Relaxed structures from a DFT study of the etch step CH2F2(g) → CH2F (on 1 O) + F (on 1 Al) (CH2F2 breaking its C-F bond) on bare α-Al2O3(0001)

They can include metastable forms, forms that only their symmetry keeps from distorting, and reference structures, such as a clean host or a free molecule. Many lattices were held, and may come from another functional. Learned potentials proposed many of the starting structures, and made any amorphous part.

A slab (56 Al, 1 C, 2 F, 2 H and 84 O atoms), relaxed in r2SCAN+rVV10 with the first 35 atoms held:
145
Lattice="12.5758 0 0 -6.2879 10.891 0 0 0 22.5" pbc="T T F"
Al 0.001 0 6
Al 8.085 1.556 6
Al 3.594 3.112 6
Al -0.897 4.668 6
Al 7.187 6.224 6
Al 2.696 7.78 6
Al -1.796 9.335 6
O 11.002 0.59 6.137
O 1.299 1.069 6.137
O 3.871 1.453 6.137
O 6.511 2.146 6.137
O 9.383 2.625 6.137
O -0.621 3.009 6.137
O 2.019 3.702 6.137
O 4.892 4.181 6.137
O 7.464 4.565 6.137
O -2.472 5.258 6.137
O 0.401 5.737 6.137
O 2.972 6.121 6.137
O 5.612 6.814 6.137
O -4.091 7.293 6.137
O -1.519 7.677 6.137
O 1.121 8.369 6.137
O 3.994 8.848 6.137
O 6.565 9.233 6.137
O -3.37 9.925 6.137
O -0.498 10.404 6.137
O 2.074 10.789 6.137
Al 5.391 1.038 7.002
Al 0.899 2.594 7.002
Al 8.984 4.149 7.002
Al 4.492 5.705 7.002
Al 0.001 7.261 7.002
Al -4.491 8.817 7.002
Al 3.594 10.373 7.002
Al 2.695 0.52 7.282
Al 10.782 2.074 7.282
Al 6.287 3.631 7.282
Al 1.798 5.185 7.281
Al -2.694 6.743 7.281
Al 5.391 8.299 7.282
Al 0.898 9.854 7.281
O 4.278 0.063 8.28
O 6.791 0.559 8.28
O 9.592 0.936 8.284
O -0.216 1.619 8.277
O 2.3 2.116 8.277
O 5.103 2.489 8.279
O 7.871 3.174 8.283
O 10.379 3.674 8.277
O 0.613 4.046 8.277
O 3.384 4.734 8.275
O 5.896 5.229 8.281
O 8.695 5.6 8.281
O -1.115 6.283 8.283
O 1.4 6.785 8.28
O 4.205 7.158 8.281
O 6.972 7.843 8.278
O -3.089 8.339 8.28
O -0.288 8.71 8.28
O 2.48 9.399 8.282
O 4.994 9.898 8.28
O -4.776 10.264 8.276
Al 0.007 0.002 9.173
Al 8.08 1.555 9.179
Al 3.591 3.115 9.174
Al -0.895 4.661 9.171
Al 7.187 6.228 9.177
Al 2.695 7.779 9.176
Al -1.797 9.336 9.176
Al 5.386 1.038 9.579
Al 0.902 2.593 9.599
Al 8.983 4.15 9.566
Al 4.492 5.704 9.579
Al 0 7.258 9.576
Al -4.49 8.82 9.578
Al 3.597 10.374 9.574
O 8.38 0.107 10.483
O 11.172 0.478 10.475
O 1.114 0.96 10.457
O 3.881 1.661 10.474
O 6.686 2.029 10.472
O 9.201 2.545 10.492
O -0.624 3.226 10.453
O 2.207 3.596 10.457
O 4.71 4.089 10.475
O 7.483 4.768 10.484
O -2.312 5.137 10.491
O 0.212 5.643 10.475
O 2.984 6.328 10.476
O 5.788 6.701 10.475
O 8.298 7.201 10.472
O -1.506 7.88 10.479
O 1.292 8.253 10.476
O 3.808 8.759 10.478
O 6.577 9.44 10.474
O -3.197 9.812 10.477
O -0.683 10.31 10.474
Al 2.686 0.531 11.475
Al 10.802 2.078 11.466
Al 6.28 3.628 11.475
Al 1.795 5.168 11.473
Al -2.695 6.744 11.477
Al 5.394 8.304 11.474
Al 0.895 9.853 11.474
Al 0.01 0.017 11.749
Al -0.881 4.655 11.749
Al 8.086 1.555 11.761
Al 3.579 3.109 11.751
Al 7.183 6.23 11.756
Al 2.693 7.773 11.754
Al -1.8 9.34 11.754
O 6.964 0.447 12.619
O 9.615 1.146 12.628
O -0.381 1.545 12.597
O 2.462 2.007 12.612
O 5.106 2.698 12.616
O 7.677 3.078 12.615
O -2.009 3.559 12.634
O 0.629 4.226 12.603
Al 8.979 4.154 12.619
O 3.191 4.633 12.623
O 6.066 5.116 12.616
O 8.706 5.819 12.615
O -1.294 6.18 12.622
O 1.575 6.662 12.617
O 4.217 7.367 12.617
O 6.785 7.753 12.62
O -2.914 8.228 12.62
O -0.279 8.922 12.616
O 2.29 9.299 12.614
O 5.176 9.792 12.614
O -4.768 10.482 12.624
O -2.201 10.862 12.618
Al 5.387 1.039 12.748
Al 4.49 5.705 12.742
Al 0 7.261 12.72
Al -4.49 8.822 12.745
Al 3.593 10.369 12.702
Al 0.914 2.589 12.998
H 11.239 2.269 14.755
F 0.667 2.619 14.886
H -0.808 3.992 15.153
C -0.69 2.925 15.338
F -0.688 2.636 16.636

A slab (56 Al, 1 C, 2 F, 2 H and 84 O atoms), relaxed in r2SCAN+rVV10 with the first 35 atoms held:
145
Lattice="12.5758 0 0 -6.2879 10.891 0 0 0 22.5" pbc="T T F"
Al 0.001 0 6
Al 8.085 1.556 6
Al 3.594 3.112 6
Al -0.897 4.668 6
Al 7.187 6.224 6
Al 2.696 7.78 6
Al -1.796 9.335 6
O 11.002 0.59 6.137
O 1.299 1.069 6.137
O 3.871 1.453 6.137
O 6.511 2.146 6.137
O 9.383 2.625 6.137
O -0.621 3.009 6.137
O 2.019 3.702 6.137
O 4.892 4.181 6.137
O 7.464 4.565 6.137
O -2.472 5.258 6.137
O 0.401 5.737 6.137
O 2.972 6.121 6.137
O 5.612 6.814 6.137
O -4.091 7.293 6.137
O -1.519 7.677 6.137
O 1.121 8.369 6.137
O 3.994 8.848 6.137
O 6.565 9.233 6.137
O -3.37 9.925 6.137
O -0.498 10.404 6.137
O 2.074 10.789 6.137
Al 5.391 1.038 7.002
Al 0.899 2.594 7.002
Al 8.984 4.149 7.002
Al 4.492 5.705 7.002
Al 0.001 7.261 7.002
Al -4.491 8.817 7.002
Al 3.594 10.373 7.002
Al 2.695 0.522 7.286
Al 10.785 2.068 7.279
Al 6.281 3.632 7.283
Al 1.804 5.185 7.282
Al -2.693 6.749 7.28
Al 5.391 8.3 7.283
Al 0.896 9.851 7.28
O 4.278 0.061 8.278
O 6.784 0.549 8.272
O 9.583 0.954 8.296
O -0.221 1.626 8.277
O 2.301 2.117 8.274
O 5.108 2.489 8.273
O 7.882 3.167 8.288
O 10.383 3.685 8.28
O 0.62 4.043 8.271
O 3.393 4.736 8.271
O 5.917 5.228 8.295
O 8.697 5.598 8.29
O -1.132 6.271 8.298
O 1.393 6.783 8.279
O 4.209 7.157 8.28
O 6.971 7.849 8.273
O -3.09 8.338 8.277
O -0.295 8.703 8.281
O 2.478 9.404 8.281
O 4.989 9.903 8.274
O -4.777 10.264 8.272
Al 0.009 0.002 9.174
Al 8.045 1.532 9.178
Al 3.595 3.116 9.177
Al -0.861 4.649 9.157
Al 7.19 6.26 9.192
Al 2.695 7.775 9.178
Al -1.805 9.335 9.18
Al 8.988 4.149 9.488
Al 5.373 1.034 9.589
Al 0.915 2.587 9.623
Al 4.495 5.703 9.593
Al -0.008 7.268 9.589
Al -4.492 8.835 9.592
Al 3.594 10.37 9.578
O 1.112 0.95 10.44
O 2.215 3.613 10.437
O 8.383 0.138 10.481
O 11.174 0.48 10.452
O 3.878 1.665 10.462
O 6.692 2.024 10.453
O -0.648 3.242 10.452
O 4.717 4.084 10.472
O 7.549 4.732 10.538
O 0.192 5.636 10.457
O 2.978 6.332 10.472
O 5.805 6.7 10.476
O 8.292 7.213 10.466
O -1.521 7.875 10.488
O 1.294 8.264 10.47
O 3.807 8.757 10.469
O 6.569 9.448 10.471
O -3.191 9.82 10.477
O -0.68 10.302 10.471
O 9.237 2.641 10.576
O -2.385 5.075 10.607
Al 10.846 2.023 11.428
Al 2.681 0.551 11.487
Al 6.247 3.613 11.509
Al 1.799 5.152 11.496
Al -2.712 6.777 11.532
Al 5.391 8.329 11.476
Al 0.891 9.858 11.478
Al -0.823 4.684 11.741
Al 2.692 7.779 11.75
Al 0.026 0.046 11.768
Al 8.069 1.562 11.792
Al 3.554 3.104 11.76
Al 7.167 6.272 11.799
Al -1.801 9.353 11.757
Al 8.896 4.204 12.072
O 6.951 0.448 12.632
O 9.628 1.16 12.61
O -0.366 1.599 12.563
O 2.432 2.013 12.569
O 5.086 2.693 12.625
O 7.672 3.099 12.571
O 0.633 4.194 12.586
O 3.194 4.641 12.622
O 6.045 5.133 12.608
O 8.696 5.832 12.592
O -1.281 6.184 12.628
O 1.569 6.669 12.611
O 4.215 7.379 12.615
O 6.776 7.791 12.638
O -2.915 8.254 12.645
O -0.278 8.922 12.621
O 2.297 9.316 12.609
O 5.172 9.817 12.609
O -4.764 10.491 12.63
O -2.198 10.869 12.623
O -2.065 3.615 12.706
Al 5.378 1.045 12.826
Al 4.477 5.718 12.801
Al 0.003 7.268 12.802
Al -4.49 8.842 12.823
Al 3.595 10.385 12.775
Al 0.938 2.584 13.244
C -1.934 3.488 14.133
H 10.798 2.44 14.374
H -1.123 4.135 14.467
F 9.471 3.914 14.692
F 0.852 2.59 14.911

A slab (56 Al, 1 C, 2 F, 2 H and 84 O atoms), relaxed in r2SCAN+rVV10 with the first 35 atoms held:
145
Lattice="12.5758 0 0 -6.2879 10.891 0 0 0 22.5" pbc="T T F"
Al 0.001 0 6
Al 8.085 1.556 6
Al 3.594 3.112 6
Al -0.897 4.668 6
Al 7.187 6.224 6
Al 2.696 7.78 6
Al -1.796 9.335 6
O 11.002 0.59 6.137
O 1.299 1.069 6.137
O 3.871 1.453 6.137
O 6.511 2.146 6.137
O 9.383 2.625 6.137
O -0.621 3.009 6.137
O 2.019 3.702 6.137
O 4.892 4.181 6.137
O 7.464 4.565 6.137
O -2.472 5.258 6.137
O 0.401 5.737 6.137
O 2.972 6.121 6.137
O 5.612 6.814 6.137
O -4.091 7.293 6.137
O -1.519 7.677 6.137
O 1.121 8.369 6.137
O 3.994 8.848 6.137
O 6.565 9.233 6.137
O -3.37 9.925 6.137
O -0.498 10.404 6.137
O 2.074 10.789 6.137
Al 5.391 1.038 7.002
Al 0.899 2.594 7.002
Al 8.984 4.149 7.002
Al 4.492 5.705 7.002
Al 0.001 7.261 7.002
Al -4.491 8.817 7.002
Al 3.594 10.373 7.002
Al 2.694 0.52 7.282
Al 10.782 2.074 7.282
Al 6.289 3.63 7.281
Al 1.797 5.185 7.281
Al -2.694 6.742 7.281
Al 5.392 8.299 7.282
Al 0.899 9.855 7.281
O 4.278 0.064 8.279
O 6.79 0.562 8.279
O 9.593 0.932 8.28
O -0.215 1.619 8.277
O 2.299 2.116 8.277
O 5.102 2.492 8.282
O 7.87 3.174 8.28
O 10.379 3.673 8.275
O 0.613 4.047 8.278
O 3.384 4.734 8.277
O 5.894 5.229 8.281
O 8.697 5.6 8.279
O -1.111 6.286 8.28
O 1.404 6.786 8.283
O 4.205 7.157 8.282
O 6.972 7.84 8.281
O -3.087 8.338 8.282
O -0.286 8.711 8.282
O 2.479 9.397 8.282
O 4.994 9.895 8.28
O -4.777 10.263 8.276
Al 0.005 0.002 9.174
Al 8.085 1.557 9.176
Al 3.588 3.114 9.173
Al -0.9 4.661 9.171
Al 7.191 6.222 9.177
Al 2.699 7.782 9.179
Al -1.796 9.339 9.177
Al 5.388 1.04 9.578
Al 0.898 2.592 9.6
Al 8.985 4.147 9.577
Al 4.494 5.705 9.569
Al 0 7.259 9.568
Al -4.49 8.817 9.579
Al 3.596 10.375 9.579
O 8.373 0.105 10.475
O 11.176 0.477 10.475
O 1.113 0.959 10.457
O 3.881 1.664 10.472
O 6.684 2.033 10.475
O 9.199 2.533 10.479
O -0.624 3.225 10.455
O 2.209 3.598 10.453
O 4.707 4.101 10.489
O 7.478 4.772 10.474
O -2.3 5.143 10.475
O 0.217 5.65 10.476
O 2.992 6.322 10.486
O 5.781 6.696 10.483
O 8.3 7.197 10.475
O -1.499 7.879 10.484
O 1.288 8.247 10.488
O 3.804 8.754 10.475
O 6.578 9.436 10.475
O -3.196 9.81 10.476
O -0.685 10.313 10.473
Al 2.682 0.532 11.475
Al 10.797 2.075 11.477
Al 6.29 3.627 11.475
Al 1.791 5.166 11.461
Al -2.692 6.736 11.476
Al 5.394 8.306 11.475
Al 0.898 9.861 11.475
Al -0.889 4.65 11.746
Al 0.007 0.015 11.753
Al 8.091 1.556 11.754
Al 3.575 3.103 11.751
Al 7.194 6.223 11.756
Al 2.696 7.778 11.762
Al -1.802 9.344 11.755
O 6.966 0.452 12.617
O 9.61 1.142 12.618
O -0.387 1.534 12.613
O 2.449 2.01 12.601
O 5.104 2.699 12.616
O 7.684 3.077 12.619
O -2.01 3.556 12.628
O 0.632 4.223 12.587
O 3.19 4.632 12.637
O 6.08 5.11 12.616
O 8.712 5.807 12.619
O -1.292 6.178 12.616
O 1.577 6.657 12.625
Al -0.001 7.267 12.648
O 4.218 7.368 12.618
O 6.789 7.747 12.617
O -2.913 8.224 12.617
O -0.278 8.931 12.613
O 2.295 9.305 12.619
O 5.175 9.787 12.616
O -4.767 10.479 12.623
O -2.203 10.867 12.618
Al 5.388 1.04 12.744
Al 8.986 4.145 12.727
Al 4.502 5.704 12.65
Al -4.489 8.819 12.745
Al 3.598 10.373 12.745
Al 0.894 2.582 13.004
H 2.134 4.536 14.568
F 0.974 2.874 14.883
C 1.374 4.228 15.288
H 0.448 4.799 15.281
F 1.852 4.077 16.521

A slab (56 Al, 1 C, 2 F, 2 H and 84 O atoms), relaxed in r2SCAN+rVV10 with the first 35 atoms held:
145
Lattice="12.5758 0 0 -6.2879 10.891 0 0 0 22.5" pbc="T T F"
Al 0.001 0 6
Al 8.085 1.556 6
Al 3.594 3.112 6
Al -0.897 4.668 6
Al 7.187 6.224 6
Al 2.696 7.78 6
Al -1.796 9.335 6
O 11.002 0.59 6.137
O 1.299 1.069 6.137
O 3.871 1.453 6.137
O 6.511 2.146 6.137
O 9.383 2.625 6.137
O -0.621 3.009 6.137
O 2.019 3.702 6.137
O 4.892 4.181 6.137
O 7.464 4.565 6.137
O -2.472 5.258 6.137
O 0.401 5.737 6.137
O 2.972 6.121 6.137
O 5.612 6.814 6.137
O -4.091 7.293 6.137
O -1.519 7.677 6.137
O 1.121 8.369 6.137
O 3.994 8.848 6.137
O 6.565 9.233 6.137
O -3.37 9.925 6.137
O -0.498 10.404 6.137
O 2.074 10.789 6.137
Al 5.391 1.038 7.002
Al 0.899 2.594 7.002
Al 8.984 4.149 7.002
Al 4.492 5.705 7.002
Al 0.001 7.261 7.002
Al -4.491 8.817 7.002
Al 3.594 10.373 7.002
Al 2.695 0.52 7.282
Al 10.782 2.075 7.281
Al 6.288 3.631 7.282
Al 1.797 5.185 7.281
Al -2.694 6.742 7.281
Al 5.391 8.298 7.281
Al 0.898 9.854 7.281
O 4.279 0.062 8.281
O 6.793 0.56 8.283
O 9.592 0.933 8.282
O -0.216 1.617 8.278
O 2.301 2.115 8.277
O 5.104 2.489 8.281
O 7.87 3.175 8.282
O 10.379 3.674 8.276
O 0.613 4.045 8.276
O 3.383 4.734 8.276
O 5.894 5.23 8.28
O 8.695 5.601 8.281
O -1.114 6.285 8.281
O 1.401 6.785 8.279
O 4.205 7.16 8.282
O 6.972 7.842 8.279
O -3.089 8.339 8.28
O -0.287 8.712 8.28
O 2.482 9.399 8.282
O 4.995 9.897 8.279
O -4.776 10.263 8.275
Al 0.009 0.001 9.171
Al 8.084 1.559 9.179
Al 3.591 3.115 9.175
Al -0.896 4.662 9.171
Al 7.186 6.227 9.176
Al 2.693 7.778 9.177
Al -1.796 9.335 9.176
Al 5.388 1.039 9.579
Al 0.901 2.593 9.599
Al 8.983 4.152 9.573
Al 4.492 5.705 9.579
Al -0.001 7.258 9.578
Al -4.488 8.818 9.577
Al 3.596 10.372 9.566
O 8.386 0.103 10.49
O 11.169 0.473 10.475
O 1.115 0.959 10.455
O 3.882 1.66 10.478
O 6.687 2.029 10.477
O 9.2 2.538 10.482
O -0.626 3.226 10.451
O 2.208 3.595 10.456
O 4.71 4.09 10.476
O 7.478 4.771 10.48
O -2.307 5.139 10.486
O 0.214 5.641 10.471
O 2.985 6.329 10.476
O 5.787 6.701 10.476
O 8.3 7.201 10.475
O -1.508 7.884 10.475
O 1.293 8.253 10.473
O 3.809 8.765 10.484
O 6.58 9.438 10.475
O -3.198 9.812 10.479
O -0.682 10.311 10.477
Al 2.686 0.533 11.478
Al 10.8 2.081 11.455
Al 6.283 3.631 11.475
Al 1.792 5.168 11.472
Al -2.691 6.742 11.474
Al 5.396 8.302 11.476
Al 0.894 9.85 11.477
Al 0.013 0.015 11.745
Al -0.882 4.656 11.75
Al 8.089 1.56 11.762
Al 3.578 3.11 11.754
Al 7.186 6.227 11.755
Al 2.69 7.77 11.756
Al -1.8 9.339 11.754
O 6.966 0.448 12.62
O 9.619 1.149 12.627
O -0.379 1.547 12.583
O 2.457 2.011 12.616
O 5.108 2.699 12.616
O 7.685 3.083 12.62
O -2.007 3.554 12.636
O 0.63 4.229 12.597
O 3.191 4.635 12.622
O 6.068 5.116 12.619
O 8.707 5.817 12.618
O -1.296 6.182 12.615
O 1.573 6.662 12.618
O 4.216 7.367 12.617
O 6.786 7.75 12.62
O -2.913 8.226 12.619
O -0.28 8.918 12.619
O 2.287 9.297 12.614
O 5.179 9.792 12.613
Al 3.592 10.367 12.641
O -4.768 10.483 12.627
O -2.201 10.862 12.62
Al 5.388 1.04 12.736
Al 8.987 4.156 12.691
Al 4.491 5.705 12.737
Al -0.002 7.257 12.742
Al -4.489 8.82 12.728
Al 0.907 2.597 13.001
H 11.212 2.188 14.489
F 0.608 2.55 14.889
C -0.764 2.411 15.373
F -1.077 3.588 15.908
H -0.687 1.641 16.14

A slab (56 Al, 1 C, 2 F, 2 H and 84 O atoms), relaxed in r2SCAN+rVV10 with the first 35 atoms held:
145
Lattice="12.5758 0 0 -6.2879 10.891 0 0 0 22.5" pbc="T T F"
Al 0.001 0 6
Al 8.085 1.556 6
Al 3.594 3.112 6
Al -0.897 4.668 6
Al 7.187 6.224 6
Al 2.696 7.78 6
Al -1.796 9.335 6
O 11.002 0.59 6.137
O 1.299 1.069 6.137
O 3.871 1.453 6.137
O 6.511 2.146 6.137
O 9.383 2.625 6.137
O -0.621 3.009 6.137
O 2.019 3.702 6.137
O 4.892 4.181 6.137
O 7.464 4.565 6.137
O -2.472 5.258 6.137
O 0.401 5.737 6.137
O 2.972 6.121 6.137
O 5.612 6.814 6.137
O -4.091 7.293 6.137
O -1.519 7.677 6.137
O 1.121 8.369 6.137
O 3.994 8.848 6.137
O 6.565 9.233 6.137
O -3.37 9.925 6.137
O -0.498 10.404 6.137
O 2.074 10.789 6.137
Al 5.391 1.038 7.002
Al 0.899 2.594 7.002
Al 8.984 4.149 7.002
Al 4.492 5.705 7.002
Al 0.001 7.261 7.002
Al -4.491 8.817 7.002
Al 3.594 10.373 7.002
Al 2.696 0.521 7.282
Al 10.782 2.076 7.282
Al 6.288 3.631 7.282
Al 1.797 5.185 7.282
Al -2.693 6.741 7.281
Al 5.391 8.298 7.281
Al 0.898 9.854 7.281
O 4.277 0.06 8.282
O 6.792 0.56 8.283
O 9.594 0.932 8.281
O -0.216 1.618 8.278
O 2.3 2.115 8.277
O 5.103 2.488 8.28
O 7.87 3.175 8.281
O 10.379 3.674 8.276
O 0.612 4.045 8.276
O 3.383 4.734 8.276
O 5.893 5.23 8.279
O 8.695 5.603 8.281
O -1.113 6.286 8.279
O 1.401 6.785 8.279
O 4.205 7.16 8.282
O 6.972 7.842 8.281
O -3.09 8.34 8.282
O -0.286 8.712 8.279
O 2.483 9.399 8.281
O 4.997 9.896 8.282
O -4.777 10.263 8.276
Al 0.008 0.004 9.17
Al 8.085 1.559 9.178
Al 3.59 3.115 9.173
Al -0.897 4.663 9.173
Al 7.185 6.223 9.177
Al 2.693 7.778 9.176
Al -1.794 9.333 9.177
Al 5.388 1.039 9.578
Al 0.9 2.595 9.599
Al 8.984 4.151 9.577
Al 4.491 5.704 9.579
Al 0.001 7.257 9.578
Al -4.489 8.816 9.57
Al 3.596 10.374 9.569
O 8.382 0.102 10.484
O 11.172 0.473 10.478
O 1.113 0.957 10.454
O 3.881 1.66 10.474
O 6.686 2.03 10.476
O 9.199 2.534 10.479
O -0.623 3.225 10.456
O 2.207 3.597 10.455
O 4.709 4.089 10.474
O 7.475 4.773 10.476
O -2.302 5.143 10.478
O 0.216 5.642 10.472
O 2.985 6.331 10.476
O 5.786 6.7 10.475
O 8.3 7.205 10.481
O -1.507 7.885 10.472
O 1.295 8.255 10.472
O 3.811 8.765 10.486
O 6.587 9.435 10.486
O -3.208 9.809 10.489
O -0.686 10.311 10.477
Al 2.685 0.538 11.476
Al 10.798 2.084 11.472
Al 6.283 3.63 11.474
Al 1.793 5.172 11.473
Al -2.687 6.737 11.474
Al 5.393 8.298 11.48
Al 0.895 9.85 11.474
Al 0.008 0.02 11.741
Al 8.089 1.56 11.758
Al 3.578 3.111 11.75
Al -0.884 4.657 11.752
Al 7.185 6.22 11.757
Al 2.69 7.771 11.755
Al -1.796 9.338 11.756
O 6.965 0.448 12.615
O 9.615 1.146 12.62
O -0.376 1.544 12.596
O 2.451 2.011 12.602
O 5.106 2.698 12.614
O 7.683 3.082 12.619
O -2.009 3.557 12.629
O 0.63 4.24 12.608
O 3.191 4.634 12.622
O 6.066 5.113 12.62
O 8.708 5.809 12.617
O -1.295 6.184 12.616
O 1.574 6.664 12.618
O 4.215 7.367 12.619
O 6.784 7.745 12.618
O -2.908 8.222 12.616
O -0.277 8.918 12.618
O 2.288 9.297 12.614
O 5.181 9.795 12.623
O -4.774 10.484 12.642
O -2.203 10.863 12.62
Al 5.388 1.039 12.738
Al 8.988 4.15 12.728
Al 4.49 5.705 12.743
Al -4.487 8.814 12.659
Al 3.591 10.368 12.653
Al 0 7.257 12.751
Al 0.904 2.609 12.998
H 0.716 0.37 14.731
F 0.779 2.405 14.887
H 11.723 1.233 15.198
C 0.221 1.13 15.339
F 0.556 1.054 16.624
